Relaxed structures from a DFT study of interstitial H in amorphous In-Ga-Zn oxide (In:Ga:Zn = 1:1:2)

They can include metastable forms and reference structures, such as a clean host or a free molecule. Learned potentials proposed many of the starting structures, and made any amorphous part.

A periodic cell (Ga18HIn18O90Zn36, charge -1), relaxed in r2SCAN:
163
Lattice="12.7258 0 0 0 12.7258 0 0 0 12.7258" pbc="T T T"
In 3.551 2.221 0.131
In 6.565 5.845 0.1
Zn 6.349 10.127 0.054
O 4.448 4.096 0.229
Zn 10.829 7.229 0.208
Ga 0.704 8.834 0.212
O 7.214 11.81 0.154
O 12.482 1.001 0.393
O 10.022 12.153 0.381
O 9.965 2.394 0.454
Zn 0.777 5.552 0.574
O 7.723 7.502 0.803
O 2.362 8.415 0.762
O 12.388 10.311 0.756
Ga 8.366 3.109 1.042
O 12.629 7.325 0.978
In 1.023 12.103 1.056
O 7.035 1.838 1.169
O 2.261 1.188 1.397
O 12.319 4.261 1.358
Zn 3.643 9.69 1.462
O 2.566 5.477 1.565
Zn 8.531 11.549 1.579
Zn 10.815 0.869 1.676
O 9.519 9.695 1.71
Zn 0.468 2.461 1.754
O 5.725 9.691 1.862
Ga 4.216 4.651 2.113
O 5.675 5.785 2.052
O 10.343 6.857 2.201
Ga 8.876 8.018 2.175
Zn 10.744 4.903 2.39
Zn 2.406 7.237 2.368
O 2.454 10.983 2.361
O 8.954 4.085 2.506
O 4.427 2.781 2.618
In 11.212 10.626 2.591
O 5.034 12.68 2.627
Zn 3.178 0.061 2.815
Zn 6.043 1.551 2.852
Zn 12.116 7.472 2.9
In 5.831 7.715 2.854
O 11.7 1.948 3.015
O 0.028 12.071 2.951
O 3.821 8.239 3.123
Ga 5.813 11.096 3.099
O 10.022 12.277 3.051
O 7.539 11.601 3.304
O 1.481 2.826 3.514
O 7.77 7.945 3.598
O 12.014 9.148 3.784
O 1.043 6.815 3.856
Ga 3.271 2.931 4.04
O 3.444 4.816 3.998
O 7.302 2.124 4.148
Ga 8.073 3.812 4.071
In 1.041 4.75 4.147
Zn 0.286 1.006 4.222
O 11.596 4.805 4.2
In 1.182 10.751 4.182
Ga 8.955 11.755 4.433
O 2.123 0.05 4.526
Zn 10.971 2.895 4.495
O 5.092 10.479 4.618
O 7.066 5.061 4.873
O 5.559 7.369 5.046
In 3.985 8.795 5.214
O 1.945 9.192 5.257
O 9.292 3.204 5.389
Zn 4.365 5.862 5.354
O 9.514 10.291 5.385
In 7.644 7.002 5.477
O 3.397 2.339 5.735
Zn 10.943 5.819 5.679
Ga 1.34 7.483 5.673
O 12.468 10.94 5.724
O 12.061 1.881 5.843
O 8.936 0.154 5.925
Ga 8.097 1.793 5.887
O 9.733 7.257 5.877
In 11.276 9.183 5.86
Ga 2.967 0.561 6.086
O 1.274 4.549 6.184
Zn 5.645 11.114 6.314
O 2.961 7.011 6.413
O 12.377 7.349 6.393
Zn 6.455 4.149 6.548
O 4.636 12.711 6.637
O 6.62 2.257 6.845
Zn 10.709 1.047 6.89
O 4.766 4.886 6.942
Zn 12.709 3.332 7.038
O 4.44 9.627 7.089
In 2.955 3.834 7.308
O 11.085 4.584 7.324
O 1.812 0.223 7.425
O 7.129 10.61 7.408
In 9.183 11.012 7.357
Zn 0.344 11.661 7.366
O 7.46 7.591 7.528
O 7.983 4.91 7.566
Ga 5.38 1.254 7.756
O 9.253 2.039 7.838
Zn 9.341 7.734 7.81
O 11.15 12.2 7.877
Ga 9.458 3.894 7.999
Zn 6.054 8.848 8.006
O 10.42 9.364 7.961
Zn 11.94 6.261 8.107
Zn 3.498 6.708 8.348
O 4.012 2.241 8.458
O 1.239 2.929 8.471
In 3.257 10.254 8.634
O 1.178 10.376 8.58
In 6.79 5.925 8.981
O 6.355 0.491 9.068
O 5.256 7.263 9.059
Zn 8.166 1.112 9.193
O 3.175 4.947 9.174
O 0.674 6.058 9.169
Zn 6.685 11.366 9.219
In 2.3 1.161 9.277
O 10.457 6.977 9.254
O 8.8 11.902 9.301
O 5.41 10.005 9.587
Ga 10.628 12.205 9.636
O 2.927 8.348 9.673
O 3.384 12.036 9.805
O 9.347 4.114 9.859
Zn 11.038 8.851 9.949
Zn 4.379 3.587 9.969
O 6.145 4.216 10.022
In 1.328 4.295 10.136
O 0.619 0.313 10.234
Zn 1.36 7.378 10.341
O 10.701 1.049 10.55
Ga 9.634 5.822 10.5
O 11.343 10.793 10.543
In 0.761 10.911 10.511
O 7.94 6.609 10.696
Zn 7.698 3.442 10.788
In 4.696 8.443 10.806
O 2.835 2.639 10.917
O 0.319 8.825 11.114
O 7.76 1.5 11.197
O 12.582 3.237 11.247
Ga 12.379 1.431 11.295
H 7.085 9.4 11.441
O 1.701 5.811 11.636
Ga 3.784 11.747 11.571
Zn 8.195 8.265 11.766
O 10.102 8.626 11.758
Zn 9.43 0.866 11.984
O 10.628 5.601 11.992
O 4.944 6.913 12.136
O 2.024 11.369 12.124
O 4.727 0.555 12.204
O 4.468 10.152 12.217
Zn 11.17 3.815 12.43
Zn 3.444 5.749 12.383
Zn 10.607 10.43 12.41
Ga 6.569 0.725 12.465
O 7.834 4.313 12.524

A periodic cell (Ga18HIn18O90Zn36, charge -1), relaxed in HSE06:
163
Lattice="12.7258 0 0 0 12.7258 0 0 0 12.7258" pbc="T T T"
In 3.531 2.196 0.093
In 6.577 5.876 0.147
Zn 6.324 10.136 0.067
Zn 10.828 7.23 0.199
Ga 0.706 8.846 0.225
O 7.211 11.806 0.151
O 4.409 4.052 0.262
O 12.496 1.002 0.391
O 9.956 2.408 0.444
O 10.018 12.161 0.372
Zn 0.79 5.569 0.581
O 7.745 7.51 0.791
O 2.349 8.427 0.798
O 12.391 10.322 0.763
Ga 8.36 3.111 1.039
O 12.625 7.336 0.974
In 1.029 12.115 1.067
O 7.041 1.831 1.167
O 12.31 4.273 1.339
O 2.274 1.194 1.393
Zn 3.636 9.69 1.486
O 2.575 5.494 1.565
Zn 8.54 11.539 1.572
Zn 10.817 0.868 1.666
O 9.529 9.693 1.717
Zn 0.45 2.481 1.759
O 5.711 9.689 1.877
Ga 4.202 4.639 2.121
O 5.639 5.811 2.052
O 10.337 6.865 2.194
Ga 8.873 8.024 2.178
Zn 10.739 4.912 2.385
Zn 2.409 7.237 2.39
O 2.45 10.999 2.368
O 8.949 4.082 2.502
In 11.218 10.625 2.586
O 4.438 2.799 2.679
O 5.044 12.675 2.678
Zn 3.185 0.068 2.811
Zn 6.036 1.564 2.851
Zn 12.108 7.485 2.895
In 5.812 7.722 2.889
O 11.697 1.944 3.012
O 0.031 12.064 2.952
O 10.034 12.265 3.048
O 3.819 8.241 3.149
Ga 5.828 11.091 3.117
O 7.556 11.582 3.302
O 1.47 2.853 3.512
O 7.756 7.927 3.588
O 11.992 9.153 3.786
O 1.028 6.813 3.863
O 3.41 4.834 4
O 7.308 2.131 4.143
Ga 3.251 2.954 4.059
Ga 8.078 3.813 4.071
Zn 0.285 1.015 4.221
In 1.03 4.759 4.174
O 11.593 4.809 4.197
In 1.186 10.771 4.186
Ga 8.965 11.758 4.428
O 2.121 0.057 4.53
Zn 10.981 2.898 4.498
O 5.146 10.435 4.633
O 7.088 5.066 4.879
O 5.552 7.367 5.058
In 3.987 8.801 5.231
O 1.956 9.201 5.222
O 9.293 3.198 5.381
Zn 4.336 5.873 5.361
O 9.529 10.311 5.395
In 7.639 7.002 5.471
O 3.358 2.342 5.74
Zn 10.928 5.807 5.686
Ga 1.333 7.512 5.66
O 12.496 10.914 5.737
O 12.054 1.881 5.848
O 8.928 0.16 5.915
Ga 8.093 1.797 5.872
O 9.723 7.251 5.859
In 11.277 9.194 5.857
Ga 2.965 0.563 6.087
O 1.269 4.543 6.195
Zn 5.636 11.118 6.327
O 2.946 7.034 6.41
O 12.378 7.371 6.391
O 4.647 0.006 6.601
Zn 6.45 4.159 6.552
O 6.623 2.261 6.832
Zn 10.691 1.042 6.884
O 4.738 4.861 6.918
Zn 12.705 3.326 7.048
O 4.426 9.64 7.101
In 2.942 3.817 7.309
O 11.077 4.588 7.33
O 1.826 0.211 7.429
O 7.135 10.606 7.41
In 9.178 11.011 7.354
Zn 0.356 11.646 7.38
O 7.46 7.588 7.509
O 7.978 4.909 7.58
Ga 5.387 1.256 7.737
O 9.251 2.044 7.842
Zn 9.343 7.728 7.786
O 10.407 9.369 7.947
O 11.156 12.201 7.868
Ga 9.451 3.893 8.005
Zn 6.054 8.842 7.999
Zn 11.957 6.269 8.1
Zn 3.507 6.695 8.343
O 4.01 2.22 8.444
O 1.241 2.919 8.476
O 1.198 10.375 8.607
In 3.264 10.231 8.663
O 6.357 0.479 9.038
In 6.802 5.928 8.99
O 5.267 7.25 9.046
Zn 8.164 1.1 9.19
O 3.161 4.933 9.155
O 0.654 6.05 9.204
O 10.463 6.985 9.237
Zn 6.684 11.357 9.211
In 2.305 1.148 9.27
O 8.818 11.9 9.289
O 5.419 9.985 9.593
Ga 10.641 12.203 9.622
O 2.946 8.329 9.681
O 3.385 12.016 9.814
Zn 4.381 3.58 9.932
O 9.344 4.119 9.86
Zn 11.018 8.865 9.931
O 6.148 4.206 9.982
In 1.329 4.289 10.131
O 0.637 0.309 10.24
Zn 1.37 7.37 10.361
O 10.719 1.034 10.55
Ga 9.647 5.829 10.478
O 11.359 10.796 10.53
In 0.77 10.914 10.524
O 7.961 6.616 10.667
Zn 7.686 3.461 10.8
In 4.714 8.423 10.798
O 2.842 2.62 10.896
O 0.353 8.839 11.132
O 7.752 1.504 11.194
O 12.592 3.226 11.236
Ga 12.392 1.424 11.293
H 7.059 9.38 11.448
O 1.718 5.787 11.636
Ga 3.78 11.734 11.578
Zn 8.21 8.26 11.747
O 10.111 8.642 11.747
Zn 9.437 0.885 11.973
O 10.611 5.606 11.983
O 4.965 6.878 12.098
O 2.019 11.387 12.134
O 4.731 0.541 12.208
O 4.455 10.134 12.207
Zn 11.18 3.823 12.408
Zn 3.458 5.725 12.394
Zn 10.627 10.445 12.4
Ga 6.573 0.722 12.468
O 7.784 4.315 12.544

A periodic cell (Ga18HIn18O90Zn36, charge -1), relaxed in r2SCAN:
163
Lattice="12.7258 0 0 0 12.7258 0 0 0 12.7258" pbc="T T T"
In 6.564 5.971 0.031
Zn 6.247 10.19 0
O 7.213 11.811 0.05
In 3.502 2.229 0.154
O 4.375 4.103 0.244
Zn 10.828 7.323 0.153
Ga 0.707 8.856 0.251
O 9.997 12.208 0.331
O 12.496 1.054 0.407
O 9.915 2.438 0.434
Zn 0.731 5.583 0.582
O 7.609 7.767 0.585
O 12.38 10.354 0.719
O 2.363 8.447 0.816
O 12.603 7.366 1.017
O 7.003 1.83 1.114
Ga 8.318 3.142 1.056
In 1.015 12.147 1.079
O 12.259 4.274 1.312
O 2.267 1.19 1.452
Zn 3.611 9.709 1.535
Zn 8.531 11.544 1.498
Zn 10.795 0.879 1.624
O 2.53 5.518 1.596
O 9.539 9.713 1.628
Zn 0.454 2.527 1.789
O 5.621 9.757 1.84
O 5.625 5.877 1.98
Ga 8.804 8.058 2.012
Ga 4.199 4.69 2.115
O 10.253 6.872 2.096
Zn 10.674 4.917 2.359
Zn 2.379 7.266 2.419
O 2.449 11.009 2.397
O 4.405 2.812 2.628
O 8.898 4.04 2.557
In 11.233 10.589 2.56
Zn 5.986 1.605 2.754
O 5.03 12.681 2.799
Zn 3.165 0.085 2.866
In 5.76 7.768 2.86
O 11.714 1.9 2.986
Zn 12.03 7.382 2.96
O 0.033 12.037 2.959
O 10.059 12.246 3.031
O 3.774 8.285 3.216
Ga 5.83 11.085 3.176
O 7.59 11.511 3.219
O 1.473 2.916 3.518
O 7.743 7.866 3.469
O 12.019 9.114 3.77
O 1.072 6.91 3.933
O 3.489 4.842 4.028
O 7.257 2.086 4.146
Ga 3.248 2.961 4.063
O 11.653 4.924 4.106
Ga 8.131 3.72 4.202
In 1.058 4.836 4.213
In 1.196 10.733 4.203
Zn 0.195 0.909 4.257
Zn 11.044 2.925 4.397
Ga 8.997 11.677 4.386
O 2.086 0.055 4.563
O 5.273 10.339 4.72
O 6.987 4.912 4.947
O 5.595 7.335 5.052
In 4.041 8.763 5.314
O 9.536 3.568 5.358
Zn 4.505 5.769 5.402
In 7.671 6.875 5.351
O 9.462 10.218 5.394
H 6.361 12.469 5.356
O 2.03 9.325 5.461
Ga 7.245 1.011 5.635
O 3.445 2.309 5.746
Zn 10.513 5.32 5.686
Ga 1.377 7.577 5.737
O 12.413 10.967 5.66
O 12.009 1.858 5.825
O 9.748 7.069 5.804
In 11.285 9.169 5.844
O 8.893 0.131 5.866
Ga 2.886 0.577 6.136
O 1.313 4.5 6.224
O 3.017 7.024 6.429
Zn 5.681 11.155 6.422
O 12.466 7.529 6.515
Zn 6.529 3.881 6.654
Zn 10.468 1.139 6.752
O 4.366 12.513 6.924
O 6.542 1.96 7.032
Zn 12.719 3.264 7.039
O 4.873 4.793 7.002
In 3.006 3.821 7.342
O 4.51 9.632 7.252
Zn 0.178 11.768 7.308
O 1.665 0.286 7.437
O 7.493 7.412 7.42
In 9.162 11.006 7.354
O 11.12 4.509 7.451
O 7.101 10.484 7.645
O 7.986 4.723 7.665
Zn 9.377 7.617 7.704
Zn 6.182 8.736 7.839
O 11.041 12.262 7.791
O 10.349 9.327 7.91
Ga 5.26 0.99 8.023
Zn 11.985 6.27 7.994
O 9.311 1.974 8.057
Ga 9.499 3.784 8.153
Zn 3.469 6.756 8.377
In 2.954 10.286 8.379
O 1.264 2.959 8.488
O 0.941 10.413 8.541
O 4.001 2.186 8.568
In 6.738 5.868 8.919
O 5.299 7.374 8.991
Zn 8.029 1.05 9.147
O 0.713 6.128 9.122
O 6.292 0.144 9.247
O 3.199 4.981 9.188
O 10.477 6.967 9.198
In 2.232 1.179 9.291
O 8.845 11.889 9.323
O 2.949 8.453 9.604
Zn 7.008 11.09 9.599
Ga 10.659 12.298 9.583
O 3.329 11.917 9.724
Zn 10.956 8.909 9.829
O 9.389 4.103 9.991
Zn 4.34 3.596 10.051
O 6.101 4.237 10.073
In 1.299 4.36 10.122
O 0.594 0.33 10.254
Zn 1.354 7.435 10.327
Ga 9.647 5.862 10.467
O 11.33 10.831 10.475
In 0.73 10.93 10.533
O 10.727 1.08 10.576
O 7.916 6.586 10.613
In 4.746 8.479 10.737
Zn 7.692 3.507 10.824
O 6.736 9.536 10.773
O 2.781 2.652 10.951
O 7.708 1.545 11.146
O 12.563 3.288 11.224
O 0.379 8.871 11.152
Ga 12.383 1.482 11.318
Zn 8.162 8.36 11.453
Ga 3.722 11.776 11.514
O 1.661 5.865 11.639
O 10.071 8.692 11.652
Zn 9.392 0.937 11.934
O 10.635 5.682 11.968
O 4.887 6.9 12.024
O 4.413 10.156 12.043
O 1.998 11.447 12.13
O 4.681 0.554 12.186
Zn 10.601 10.487 12.343
Ga 6.539 0.73 12.385
Zn 11.117 3.866 12.378
Zn 3.4 5.766 12.399
O 7.784 4.38 12.573

A periodic cell (Ga18HIn18O90Zn36, charge -1), relaxed in HSE06:
163
Lattice="12.7258 0 0 0 12.7258 0 0 0 12.7258" pbc="T T T"
Zn 6.215 10.209 0.003
In 3.486 2.208 0.113
In 6.575 5.988 0.08
Zn 10.83 7.321 0.147
O 7.203 11.812 0.072
O 4.349 4.062 0.272
Ga 0.721 8.87 0.262
O 9.994 12.206 0.328
O 12.509 1.052 0.401
O 9.909 2.447 0.429
Zn 0.744 5.599 0.587
O 7.633 7.756 0.593
O 12.388 10.364 0.725
O 2.358 8.46 0.858
O 12.604 7.381 1.01
O 7.004 1.832 1.117
Ga 8.315 3.144 1.055
In 1.026 12.16 1.082
O 12.254 4.287 1.299
O 2.282 1.196 1.44
Zn 8.541 11.529 1.502
Zn 10.802 0.875 1.615
O 2.542 5.528 1.586
Zn 3.605 9.697 1.602
O 9.551 9.704 1.643
Zn 0.438 2.543 1.796
O 5.614 9.75 1.853
O 5.597 5.889 1.984
Ga 8.808 8.059 2.03
Ga 4.186 4.675 2.122
O 10.258 6.881 2.097
Zn 10.672 4.926 2.362
Zn 2.383 7.254 2.441
O 2.448 11.029 2.405
O 8.895 4.037 2.555
In 11.241 10.594 2.553
O 4.414 2.827 2.686
Zn 5.978 1.611 2.756
O 5.042 12.673 2.809
Zn 3.178 0.1 2.86
In 5.754 7.763 2.886
O 11.714 1.887 2.984
Zn 12.026 7.417 2.951
O 0.038 12.034 2.951
O 10.064 12.233 3.032
O 3.781 8.275 3.236
Ga 5.84 11.081 3.188
O 7.602 11.479 3.229
O 1.468 2.946 3.508
O 7.731 7.843 3.47
O 12.012 9.138 3.779
O 1.05 6.898 3.935
O 3.455 4.865 4.025
O 7.264 2.077 4.139
Ga 3.229 2.99 4.08
O 11.641 4.894 4.111
Ga 8.128 3.709 4.197
In 1.03 4.836 4.233
In 1.212 10.762 4.198
Zn 0.182 0.898 4.263
Zn 11.048 2.911 4.401
Ga 9.003 11.674 4.388
O 2.091 0.07 4.56
O 5.277 10.332 4.726
O 6.993 4.903 4.942
O 5.589 7.34 5.064
In 4.039 8.774 5.322
H 6.364 12.47 5.324
O 9.523 3.535 5.352
Zn 4.466 5.789 5.402
In 7.657 6.854 5.352
O 2.032 9.324 5.407
O 9.497 10.234 5.401
Ga 7.245 1.013 5.628
Zn 10.484 5.284 5.685
Ga 1.37 7.597 5.718
O 12.456 10.992 5.667
O 11.998 1.85 5.832
O 3.407 2.323 5.751
O 9.718 7.024 5.787
O 8.883 0.122 5.866
In 11.326 9.226 5.856
Ga 2.886 0.586 6.135
O 1.297 4.5 6.229
O 3.003 7.049 6.423
Zn 5.674 11.156 6.426
O 12.467 7.567 6.514
Zn 6.504 3.896 6.658
Zn 10.454 1.131 6.761
O 4.378 12.536 6.897
O 6.532 1.965 7.01
Zn 12.707 3.262 7.048
O 4.827 4.781 6.975
In 2.981 3.813 7.34
O 4.497 9.631 7.259
In 9.155 11.003 7.349
Zn 0.199 11.78 7.33
O 1.672 0.308 7.437
O 7.495 7.407 7.41
O 11.105 4.508 7.455
O 7.105 10.477 7.636
O 7.972 4.72 7.669
Zn 9.388 7.615 7.661
Zn 6.184 8.726 7.82
O 11.044 12.254 7.79
O 10.344 9.335 7.891
Ga 5.264 0.998 8.007
Zn 11.989 6.278 7.984
O 9.308 1.977 8.069
Ga 9.484 3.784 8.156
Zn 3.498 6.744 8.364
In 2.973 10.256 8.43
O 1.26 2.961 8.493
O 3.995 2.176 8.556
O 0.973 10.422 8.557
In 6.772 5.88 8.938
O 5.321 7.365 8.991
O 6.296 0.14 9.219
Zn 8.032 1.039 9.158
O 3.177 4.976 9.169
O 0.676 6.122 9.157
O 10.469 6.978 9.18
In 2.232 1.183 9.284
O 8.853 11.876 9.312
O 2.979 8.427 9.612
Zn 7.01 11.084 9.584
Ga 10.662 12.285 9.576
O 3.335 11.909 9.723
Zn 10.922 8.916 9.811
Zn 4.339 3.6 10.007
O 9.374 4.115 9.986
O 6.104 4.232 10.034
In 1.292 4.361 10.117
O 0.612 0.328 10.255
Zn 1.367 7.425 10.342
Ga 9.659 5.869 10.451
O 11.344 10.825 10.464
In 0.735 10.934 10.54
O 10.739 1.055 10.579
O 7.937 6.593 10.605
In 4.77 8.454 10.741
Zn 7.676 3.519 10.835
O 6.737 9.533 10.776
O 2.786 2.641 10.931
O 7.701 1.543 11.152
O 12.568 3.275 11.211
O 0.432 8.89 11.169
Ga 12.391 1.473 11.313
Zn 8.164 8.358 11.46
Ga 3.72 11.768 11.51
O 1.68 5.844 11.637
O 10.075 8.702 11.646
Zn 9.4 0.947 11.933
O 10.629 5.685 11.958
O 4.913 6.868 12.005
O 4.411 10.144 12.005
O 1.997 11.466 12.13
O 4.686 0.545 12.18
Zn 10.623 10.492 12.338
Ga 6.541 0.73 12.399
Zn 11.131 3.872 12.365
Zn 3.417 5.745 12.408
O 7.745 4.379 12.588
